Relaxed structures from a DFT study of Zr(NMe2)4 adsorbed on α-cristobalite SiO2(101) with 4.9 Si-CH3 per nm²

They can include metastable forms and reference structures, such as a clean host or a free molecule. Learned potentials proposed many of the starting structures, and made any amorphous part.

A slab (C16H56N4O56Si32Zr), relaxed in r2SCAN+rVV10 with the first 40 atoms held:
165
Lattice="12.8567 0 0 -2.0524 12.6918 0 0 0 33" pbc="T T F"
H 7.08 2.814 5
H 3.353 5.987 5
H -0.375 9.16 5
H 8.755 12.333 5
H 1.73 0.184 5.474
H 10.859 3.357 5.474
H 7.132 6.53 5.474
H 3.405 9.703 5.474
O 5.86 1.102 6.332
O 2.133 4.275 6.332
O 11.262 7.448 6.332
O 7.535 10.621 6.332
Si 6.589 2.542 6.355
Si 2.862 5.715 6.355
Si -0.866 8.888 6.355
Si 8.264 12.061 6.355
Si 2.254 0.294 6.843
O 9.267 0.518 6.773
Si 11.383 3.467 6.843
O 5.539 3.691 6.773
Si 7.656 6.64 6.843
O 1.812 6.864 6.773
Si 3.929 9.813 6.843
O 10.941 10.037 6.773
O 0 2.816 6.898
O 9.129 5.989 6.898
O 5.402 9.162 6.898
O 1.675 12.335 6.898
Si 5.232 0.017 7.345
O 2.383 1.84 7.29
Si 1.505 3.19 7.345
O 11.512 5.013 7.29
Si 10.634 6.363 7.345
O 7.785 8.186 7.29
Si 6.907 9.536 7.345
O 4.058 11.358 7.29
O 7.806 2.577 7.414
O 4.078 5.75 7.414
O 0.351 8.923 7.414
O 9.48 12.096 7.414
Si 9.103 1.719 7.84
Si 5.376 4.893 7.841
Si 1.648 8.066 7.843
Si 10.777 11.239 7.84
O 10.408 2.672 7.866
O 6.681 5.846 7.865
O 2.954 9.018 7.865
O -0.774 12.191 7.866
O 5.271 0.629 8.844
O 1.552 3.802 8.842
O 10.676 6.98 8.84
O 6.95 10.16 8.841
O 8.891 1.115 9.318
O 5.168 4.296 9.322
O 1.436 7.471 9.326
O 10.56 10.635 9.317
Si 4.746 0.335 10.341
O 0.276 2.081 10.348
Si 1.022 3.511 10.338
O 9.415 5.251 10.348
Si 10.152 6.687 10.337
O 5.699 8.41 10.317
Si 6.425 9.852 10.336
O 1.961 11.589 10.353
O 11.012 0.573 10.81
Si 9.546 1.25 10.786
O 3.698 1.479 10.785
O 7.287 3.755 10.818
Si 5.819 4.426 10.792
O -0.021 4.663 10.771
O 3.559 6.934 10.81
Si 2.09 7.601 10.797
O 9.11 7.835 10.783
O -0.175 10.094 10.8
Si -1.639 10.773 10.783
O 5.375 10.99 10.799
O 9.697 2.797 11.234
O -1.485 12.321 11.228
Si 12.5 0.962 11.337
Si 8.779 4.136 11.34
O 5.96 5.971 11.256
Si 5.052 7.317 11.329
O 2.228 9.145 11.263
Si 1.308 10.483 11.344
O 5.965 0.369 11.407
O 2.234 3.54 11.412
O 11.371 6.723 11.402
O 7.636 9.882 11.411
O 8.584 0.482 11.828
O 4.856 3.649 11.825
O 1.131 6.825 11.838
O 10.255 10.014 11.832
Si 3.548 2.691 11.858
Si -0.177 5.867 11.85
Si 8.955 9.043 11.858
Si 5.225 12.213 11.86
C 4.975 7.981 13.042
H 4.367 8.888 13.029
C 12.423 1.546 13.088
C 8.71 4.725 13.087
C 1.187 11.094 13.08
H 0.459 11.906 13.126
H 11.552 2.191 13.222
H 7.879 5.424 13.205
H 0.45 2.116 13.379
H 9.623 5.236 13.395
H 5.956 8.248 13.438
H 2.134 11.471 13.468
C 3.397 2.091 13.59
H 11.721 4.446 13.621
C -0.388 5.238 13.569
C 8.801 8.424 13.586
C 5.056 11.633 13.601
H 4.502 7.279 13.734
H 8.026 7.667 13.695
H 0.842 10.295 13.739
H 4.207 10.966 13.748
H 12.322 0.699 13.77
H 2.519 1.465 13.754
H 4.281 1.5 13.843
H 8.54 3.886 13.766
H 9.749 7.978 13.896
H 5.959 11.095 13.901
H 0.554 4.839 13.955
H -0.706 6.046 14.232
H 3.357 2.942 14.278
H 2.371 8.313 14.254
H 8.579 9.245 14.272
H 4.936 12.488 14.27
H 5.847 3.793 14.399
H 5.645 5.536 14.601
H 1.38 6.985 14.853
C 5.79 4.601 15.144
C 2.004 7.824 15.167
H 6.768 4.647 15.649
H 4.384 8.993 15.598
H 1.361 8.554 15.688
H 0.177 3.172 15.765
N 3.09 7.37 16.009
N 4.717 4.389 16.084
H 4.841 2.271 16.19
H 1.794 2.584 16.186
C 3.92 8.472 16.448
C 0.957 3.189 16.542
H -0.491 5.473 16.564
C 4.885 3.16 16.836
N 1.392 4.534 16.833
Zr 3.199 5.507 16.9
H 3.342 9.219 17.014
H 4.727 8.12 17.098
C 0.31 5.371 17.31
H 0.537 2.696 17.431
H 5.843 3.135 17.377
H 0.67 6.387 17.533
H 4.09 3.049 17.588
H -0.143 4.978 18.232
H 5.749 6.044 18.32
N 3.737 5.797 18.875
C 5.119 6.058 19.215
H 5.247 7.04 19.697
H 1.86 5.535 19.775
H 5.519 5.302 19.909
C 2.896 5.748 20.048
H 2.909 6.699 20.602
H 3.221 4.963 20.75

A slab (C16H56N4O56Si32Zr), relaxed in r2SCAN+rVV10 with the first 40 atoms held:
165
Lattice="12.8567 0 0 -2.0524 12.6918 0 0 0 33" pbc="T T F"
H 7.08 2.814 5
H 3.353 5.987 5
H -0.375 9.16 5
H 8.755 12.333 5
H 1.73 0.184 5.474
H 10.859 3.357 5.474
H 7.132 6.53 5.474
H 3.405 9.703 5.474
O 5.86 1.102 6.332
O 2.133 4.275 6.332
O 11.262 7.448 6.332
O 7.535 10.621 6.332
Si 6.589 2.542 6.355
Si 2.862 5.715 6.355
Si -0.866 8.888 6.355
Si 8.264 12.061 6.355
Si 2.254 0.294 6.843
O 9.267 0.518 6.773
Si 11.383 3.467 6.843
O 5.539 3.691 6.773
Si 7.656 6.64 6.843
O 1.812 6.864 6.773
Si 3.929 9.813 6.843
O 10.941 10.037 6.773
O 0 2.816 6.898
O 9.129 5.989 6.898
O 5.402 9.162 6.898
O 1.675 12.335 6.898
Si 5.232 0.017 7.345
O 2.383 1.84 7.29
Si 1.505 3.19 7.345
O 11.512 5.013 7.29
Si 10.634 6.363 7.345
O 7.785 8.186 7.29
Si 6.907 9.536 7.345
O 4.058 11.358 7.29
O 7.806 2.577 7.414
O 4.078 5.75 7.414
O 0.351 8.923 7.414
O 9.48 12.096 7.414
Si 9.103 1.719 7.84
Si 5.376 4.893 7.843
Si 1.648 8.066 7.841
Si 10.777 11.239 7.84
O 10.408 2.672 7.866
O 6.681 5.845 7.865
O 2.954 9.018 7.865
O -0.774 12.191 7.866
O 5.273 0.638 8.841
O 1.551 3.805 8.84
O 10.679 6.977 8.843
O 6.951 10.162 8.839
O 8.888 1.115 9.318
O 5.17 4.301 9.329
O 1.432 7.472 9.323
O 10.559 10.634 9.317
Si 4.749 0.34 10.338
Si 1.021 3.516 10.335
O 9.42 5.247 10.349
Si 10.157 6.683 10.342
O 5.701 8.41 10.312
Si 6.427 9.852 10.333
O 1.958 11.597 10.334
O 0.277 2.084 10.351
O 11.013 0.574 10.804
Si 9.545 1.247 10.785
O 3.707 1.485 10.793
O 7.286 3.765 10.828
Si 5.817 4.435 10.802
O -0.02 4.67 10.766
O 3.556 6.936 10.799
Si 2.089 7.608 10.79
O 9.113 7.83 10.788
O -0.173 10.097 10.797
Si -1.639 10.773 10.783
O 5.375 10.986 10.799
O 9.692 2.793 11.237
O -1.485 12.322 11.226
Si 12.499 0.963 11.335
Si 8.783 4.136 11.344
O 5.955 5.979 11.267
Si 5.044 7.325 11.327
O 2.232 9.154 11.25
Si 1.312 10.491 11.331
O 5.967 0.364 11.405
O 2.237 3.551 11.402
O 11.371 6.717 11.415
O 7.641 9.883 11.405
O 8.586 0.476 11.827
O 4.855 3.658 11.839
O 1.131 6.836 11.833
O 10.259 10.011 11.832
Si 3.546 2.702 11.86
Si -0.17 5.868 11.854
Si 8.957 9.043 11.858
Si 5.226 12.209 11.86
C 4.947 8.004 13.035
H 4.229 8.826 13.033
C 12.419 1.541 13.087
C 8.726 4.73 13.088
C 1.2 11.119 13.061
H 0.434 11.896 13.105
H 11.548 2.183 13.225
H 7.994 5.533 13.176
H 0.445 2.111 13.38
H 9.687 5.114 13.432
H 5.902 8.401 13.38
H 2.135 11.549 13.423
C 3.341 2.105 13.59
C -0.324 5.227 13.572
C 8.788 8.436 13.59
C 5.056 11.629 13.601
H 2.557 1.353 13.676
H 11.8 4.425 13.654
H 7.971 7.724 13.708
H 0.903 10.318 13.74
H 4.22 10.947 13.745
H 12.321 0.691 13.766
H 8.419 3.922 13.757
H 4.602 7.255 13.753
H 4.273 1.659 13.945
H 0.644 4.84 13.902
H 9.711 7.94 13.897
H 5.968 11.111 13.907
H 3.086 2.936 14.254
H 5.931 5.5 14.297
H -0.607 6.026 14.259
H 8.613 9.271 14.272
H 4.918 12.485 14.266
H 0.819 8.022 14.481
H 2.573 8.108 14.665
H 4.911 4.202 14.915
C 5.551 5.034 15.218
C 1.632 8.111 15.217
H 6.424 4.619 15.749
H 6.099 7.626 15.661
H 1.524 9.094 15.705
H 1.17 2.357 15.755
N 4.823 5.977 16.038
H 0.345 3.858 16.199
N 1.604 7.038 16.178
H -0.509 6.854 16.321
H 3.583 2.065 16.521
C 1.079 3.125 16.538
C 5.678 7.052 16.5
N 2.344 3.765 16.811
Zr 2.978 5.714 16.935
C 0.377 7.027 16.95
H 6.523 6.677 17.098
H 5.119 7.755 17.126
C 3.35 2.83 17.276
H 0.676 2.625 17.432
H 4.292 3.352 17.501
H 0.22 7.976 17.487
H 0.395 6.229 17.705
H 3.039 2.309 18.193
H 2.981 8.277 18.459
N 3.162 6.236 18.929
C 3.133 7.627 19.326
H 3.301 4.312 19.758
H 4.07 7.937 19.816
H 2.315 7.832 20.035
C 3.291 5.359 20.07
H 4.22 5.55 20.63
H 2.457 5.485 20.778

A slab (C16H56N4O56Si32Zr), relaxed in r2SCAN+rVV10 with the first 40 atoms held:
165
Lattice="12.8567 0 0 -2.0524 12.6918 0 0 0 33" pbc="T T F"
H 7.08 2.814 5
H 3.353 5.987 5
H -0.375 9.16 5
H 8.755 12.333 5
H 1.73 0.184 5.474
H 10.859 3.357 5.474
H 7.132 6.53 5.474
H 3.405 9.703 5.474
O 5.86 1.102 6.332
O 2.133 4.275 6.332
O 11.262 7.448 6.332
O 7.535 10.621 6.332
Si 6.589 2.542 6.355
Si 2.862 5.715 6.355
Si -0.866 8.888 6.355
Si 8.264 12.061 6.355
Si 2.254 0.294 6.843
O 9.267 0.518 6.773
Si 11.383 3.467 6.843
O 5.539 3.691 6.773
Si 7.656 6.64 6.843
O 1.812 6.864 6.773
Si 3.929 9.813 6.843
O 10.941 10.037 6.773
O 0 2.816 6.898
O 9.129 5.989 6.898
O 5.402 9.162 6.898
O 1.675 12.335 6.898
Si 5.232 0.017 7.345
O 2.383 1.84 7.29
Si 1.505 3.19 7.345
O 11.512 5.013 7.29
Si 10.634 6.363 7.345
O 7.785 8.186 7.29
Si 6.907 9.536 7.345
O 4.058 11.358 7.29
O 7.806 2.577 7.414
O 4.078 5.75 7.414
O 0.351 8.923 7.414
O 9.48 12.096 7.414
Si 9.103 1.72 7.843
Si 5.375 4.893 7.842
Si 1.648 8.066 7.839
Si 10.777 11.239 7.841
O 10.409 2.672 7.865
O 6.68 5.846 7.865
O 2.953 9.018 7.866
O -0.774 12.191 7.865
O 5.281 0.626 8.843
O 1.55 3.812 8.839
O 10.677 6.981 8.842
O 6.945 10.149 8.844
O 8.895 1.126 9.326
O 5.164 4.296 9.324
O 1.429 7.46 9.315
O 10.563 10.638 9.32
Si 4.749 0.341 10.338
O 0.286 2.074 10.324
Si 1.019 3.512 10.333
O 9.413 5.246 10.334
Si 10.15 6.682 10.338
Si 6.422 9.861 10.343
O 5.682 8.427 10.361
O 1.953 11.601 10.359
O 11.01 0.589 10.824
Si 9.543 1.262 10.798
O 3.706 1.498 10.758
O 7.281 3.758 10.818
Si 5.815 4.431 10.795
O -0.029 4.654 10.783
O 3.553 6.921 10.795
Si 2.087 7.596 10.781
O 9.105 7.829 10.786
O -0.172 10.097 10.806
Si -1.638 10.772 10.788
O 5.38 11.011 10.786
O 2.238 9.144 11.228
O -1.491 12.319 11.238
Si 12.507 0.97 11.331
O 9.686 2.807 11.258
Si 8.77 4.149 11.344
O 5.958 5.977 11.252
Si 5.033 7.311 11.343
Si 1.315 10.478 11.341
O 5.959 0.376 11.414
O 2.231 3.544 11.407
O 11.363 6.711 11.411
O 7.641 9.894 11.408
O 8.579 0.492 11.836
Si 3.546 2.694 11.846
O 4.849 3.662 11.836
O 1.126 6.831 11.826
O 10.259 10.004 11.832
Si -0.178 5.866 11.856
Si 8.952 9.043 11.856
Si 5.222 12.221 11.861
C 12.448 1.601 13.061
H 11.695 2.389 13.125
C 8.674 4.788 13.067
H 7.981 5.631 13.088
C 4.907 7.905 13.085
H 4.129 8.669 13.146
C 1.226 11.047 13.094
H 0.411 11.764 13.207
H 0.54 2.025 13.389
H 2.145 11.529 13.43
H 9.632 5.133 13.458
H 5.834 8.34 13.46
H 2.537 1.341 13.647
C 3.372 2.035 13.555
C -0.327 5.267 13.591
C 8.781 8.437 13.588
C 5.045 11.605 13.588
H 8.287 4.024 13.745
H 11.687 4.594 13.748
H 4.621 7.083 13.744
H 7.922 7.781 13.726
H 4.253 10.862 13.685
H 12.165 0.808 13.757
H 4.282 1.494 13.824
H 1.023 10.2 13.754
H 0.586 4.738 13.876
H 9.675 7.875 13.87
H 5.98 11.142 13.912
H 9.759 1.786 14.178
H 3.235 2.841 14.28
H 5.659 4.721 14.305
H -0.443 6.119 14.264
H 8.684 9.281 14.275
H 4.827 12.428 14.271
H 8.123 1.851 14.832
C 9.174 1.73 15.106
H 6.529 6.004 15.157
C 5.912 5.113 15.302
H 5.586 2.423 15.41
H 9.303 0.711 15.507
H 11.664 2.717 15.748
H 4.969 5.432 15.777
H 10.678 7.338 15.911
N 9.562 2.736 16.065
N 6.612 4.138 16.103
C 5.82 2.952 16.345
H 11.317 5.76 16.395
C 10.919 2.577 16.544
H 8.27 7.886 16.591
C 10.657 6.573 16.702
H 4.864 3.183 16.84
N 9.325 6.077 16.936
H 11.084 1.582 16.984
H 6.359 2.25 16.992
Zr 8.472 4.209 16.983
H 11.139 3.314 17.328
C 8.406 7.113 17.361
H 7.411 6.691 17.567
H 11.085 7.036 17.605
H 8.741 7.614 18.282
H 8.295 1.551 18.473
N 8.327 3.593 18.957
C 8.226 2.204 19.347
H 8.386 5.515 19.802
H 7.274 1.985 19.857
H 9.034 1.915 20.038
C 8.303 4.468 20.107
H 7.373 4.362 20.686
H 9.136 4.26 20.797

A slab (C16H56N4O56Si32Zr), relaxed in r2SCAN+rVV10 with the first 40 atoms held:
165
Lattice="12.8567 0 0 -2.0524 12.6918 0 0 0 33" pbc="T T F"
H 7.08 2.814 5
H 3.353 5.987 5
H -0.375 9.16 5
H 8.755 12.333 5
H 1.73 0.184 5.474
H 10.859 3.357 5.474
H 7.132 6.53 5.474
H 3.405 9.703 5.474
O 5.86 1.102 6.332
O 2.133 4.275 6.332
O 11.262 7.448 6.332
O 7.535 10.621 6.332
Si 6.589 2.542 6.355
Si 2.862 5.715 6.355
Si -0.866 8.888 6.355
Si 8.264 12.061 6.355
Si 2.254 0.294 6.843
O 9.267 0.518 6.773
Si 11.383 3.467 6.843
O 5.539 3.691 6.773
Si 7.656 6.64 6.843
O 1.812 6.864 6.773
Si 3.929 9.813 6.843
O 10.941 10.037 6.773
O 0 2.816 6.898
O 9.129 5.989 6.898
O 5.402 9.162 6.898
O 1.675 12.335 6.898
Si 5.232 0.017 7.345
O 2.383 1.84 7.29
Si 1.505 3.19 7.345
O 11.512 5.013 7.29
Si 10.634 6.363 7.345
O 7.785 8.186 7.29
Si 6.907 9.536 7.345
O 4.058 11.358 7.29
O 7.806 2.577 7.414
O 4.078 5.75 7.414
O 0.351 8.923 7.414
O 9.48 12.096 7.414
Si 9.103 1.72 7.841
Si 5.376 4.893 7.843
Si 1.647 8.066 7.839
Si 10.777 11.238 7.841
O 10.409 2.671 7.866
O 6.681 5.846 7.865
O 2.954 9.016 7.866
O -0.774 12.191 7.865
O 5.277 0.626 8.846
O 1.552 3.802 8.844
O 10.681 6.98 8.842
O 6.958 10.159 8.838
O 8.888 1.121 9.321
O 5.17 4.304 9.329
O 1.416 7.461 9.313
O 10.562 10.637 9.32
Si 4.751 0.333 10.343
O 0.291 2.067 10.344
Si 1.027 3.503 10.34
O 9.429 5.235 10.33
Si 10.158 6.675 10.338
O 5.695 8.41 10.31
Si 6.425 9.849 10.328
O 1.947 11.597 10.35
O 11.011 0.579 10.805
Si 9.543 1.25 10.789
O 3.714 1.487 10.789
O 7.286 3.771 10.826
Si 5.818 4.439 10.802
O -0.02 4.649 10.784
O 3.551 6.923 10.766
Si 2.083 7.596 10.774
O 9.107 7.815 10.788
O -0.177 10.091 10.811
Si -1.643 10.766 10.79
O 5.373 10.989 10.774
O 2.233 9.143 11.225
O -1.494 12.311 11.247
Si 12.5 0.96 11.337
O 9.683 2.792 11.255
Si 8.782 4.144 11.344
O 5.948 5.984 11.27
Si 5.027 7.324 11.315
Si 1.312 10.477 11.337
O 5.964 0.352 11.418
O 2.239 3.536 11.415
O 11.371 6.706 11.412
O 7.633 9.875 11.405
O 8.584 0.469 11.826
O 4.857 3.663 11.839
O 1.135 6.826 11.826
O 10.25 9.996 11.83
Si 3.556 2.695 11.864
Si -0.169 5.86 11.856
Si 8.947 9.03 11.856
Si 5.229 12.195 11.855
C 4.872 8.005 13.02
H 4.223 8.881 12.974
C 12.407 1.568 13.075
H 11.643 2.345 13.139
C 8.715 4.775 13.071
H 8.003 5.6 13.125
C 1.23 11.06 13.086
H 0.404 11.765 13.197
H 0.491 1.991 13.428
H 9.676 5.142 13.432
H 2.143 11.564 13.407
H 5.824 8.312 13.453
C 3.397 2.08 13.593
C -0.312 5.25 13.589
C 8.776 8.423 13.586
C 5.09 11.568 13.58
H 12.118 0.758 13.75
H 2.597 1.349 13.709
H 11.711 4.565 13.738
H 4.406 7.281 13.69
H 7.943 7.731 13.712
H 4.228 10.919 13.733
H 8.368 3.997 13.756
H 1.048 10.219 13.759
H 5.988 10.997 13.828
H 4.332 1.603 13.897
H 0.607 4.729 13.865
H 9.688 7.9 13.881
H 5.837 5.593 14.096
H 9.134 1.735 14.237
H 3.208 2.909 14.279
H -0.436 6.092 14.274
H 8.632 9.261 14.273
H 5.021 12.398 14.283
H 5.971 3.961 14.739
C 5.771 4.998 15.016
H 6.733 1.611 15.17
H 10.313 2.65 15.187
C 9.442 1.993 15.262
H 4.728 5.061 15.369
H 9.768 1.057 15.745
H 6.51 7.546 15.751
H 11.146 7.007 15.93
N 8.385 2.64 16.001
N 6.7 5.446 16.025
C 7.212 1.809 16.142
H 9.503 7.458 16.399
C 6.411 6.772 16.525
H 7.44 0.837 16.606
H 11.959 4.668 16.6
C 10.38 6.889 16.712
H 6.459 2.299 16.773
Zr 8.259 4.475 16.929
N 10.036 5.505 16.925
H 5.391 6.842 16.934
H 7.1 7.036 17.339
C 11.163 4.706 17.358
H 10.854 3.667 17.546
H 10.781 7.355 17.626
H 11.609 5.085 18.291
H 5.594 4.085 18.394
N 7.63 4.214 18.889
C 6.25 4.004 19.266
H 6.09 3.013 19.719
H 9.544 4.345 19.748
C 8.504 4.174 20.04
H 5.911 4.75 20.002
H 8.458 3.202 20.557
H 8.239 4.944 20.781
